Relaxed surfaces of BaSn2O5 (P-1)

Miller indices refer to the conventional cell with roughly a = 5.5 Å, b = 8.6 Å, c = 7.0 Å, alpha = 57.2°, beta = 106.7°, gamma = 108.9°. A slab's termination, or an adsorbate's site, needn't be the most stable one. Unless it was free, the lattice is the bulk crystal's, which may come from another functional.

A (001) slab (4 Ba, 20 O and 8 Sn atoms), relaxed in r2SCAN:
32
Lattice="5.4173 0 0 -2.634 8.0226 0 0 0 27.0758" pbc="T T F"
Ba 0.076 0.011 8.149
O 3.3 0 9.314
O 1.049 1.843 9.37
O 3.606 3.232 9.47
O 0.94 4.884 9.491
O -1.699 6.256 9.498
Sn 0.014 3.221 10.422
Sn 2.734 4.83 10.546
Sn 2.731 1.581 10.558
Sn 0.048 6.487 10.57
O 4.482 1.846 11.574
O 1.781 3.212 11.572
O -0.866 4.82 11.587
O 2.11 0.032 11.748
O 1.719 6.128 11.753
Ba 5.304 0.053 13.195
Ba 0.685 4.432 13.881
O 3.879 4.453 15.328
O 1.636 6.379 15.323
O 4.208 1.272 15.503
O 1.506 2.639 15.502
O -1.196 7.687 15.489
Sn 3.258 2.904 16.518
Sn 3.306 6.02 16.506
Sn 0.621 7.677 16.53
Sn 0.557 1.264 16.653
O 2.383 1.252 17.606
O -0.364 6.251 17.578
O 2.415 7.623 17.585
O -0.478 2.641 17.706
O 2.689 4.485 17.761
Ba 0.496 4.473 18.926

A (001) slab (6 Ba, 30 O and 12 Sn atoms), relaxed in r2SCAN with the first 18 atoms held:
48
Lattice="5.4173 0 0 -2.634 8.0226 0 0 0 33.0846" pbc="T T F"
Ba 5.311 0.041 13.167
Ba 0.678 4.443 13.909
O 1.668 6.399 15.309
O 3.904 4.476 15.351
O 4.193 1.299 15.5
O 1.51 2.657 15.519
O -1.234 7.722 15.487
Sn 3.257 2.943 16.531
Sn 0.599 7.675 16.45
Sn 0.544 1.295 16.635
Sn 3.304 6.026 16.554
O 2.377 1.247 17.598
O -0.367 6.313 17.566
O 2.368 7.67 17.585
O 2.656 4.493 17.733
O -0.525 2.571 17.776
Ba 0.465 4.526 19.176
Ba 3.884 0.905 19.918
Ba 0.069 0.009 8.148
O 0.662 8.019 9.311
O 1.043 1.838 9.374
O 3.602 3.229 9.47
O 0.936 4.877 9.488
O -1.704 6.254 9.498
Sn 0.01 3.218 10.427
Sn 2.73 4.824 10.546
Sn 2.727 1.577 10.557
Sn 0.045 6.48 10.564
O 4.476 1.842 11.573
O 1.777 3.208 11.575
O -0.871 4.818 11.588
O 2.114 0.025 11.746
O 1.713 6.122 11.749
O 1.663 0.922 21.338
O -0.57 2.847 21.336
O 2.013 4.151 21.497
O -0.634 5.762 21.51
O 2.084 7.128 21.511
Sn 1.098 2.489 22.52
Sn 3.83 4.145 22.539
Sn -1.584 7.392 22.528
Sn 1.133 5.752 22.657
O 2.847 2.716 23.586
O 0.207 4.093 23.596
O 2.958 5.741 23.615
O 0.1 7.132 23.711
O 0.481 0.951 23.774
Ba 3.708 0.938 24.937
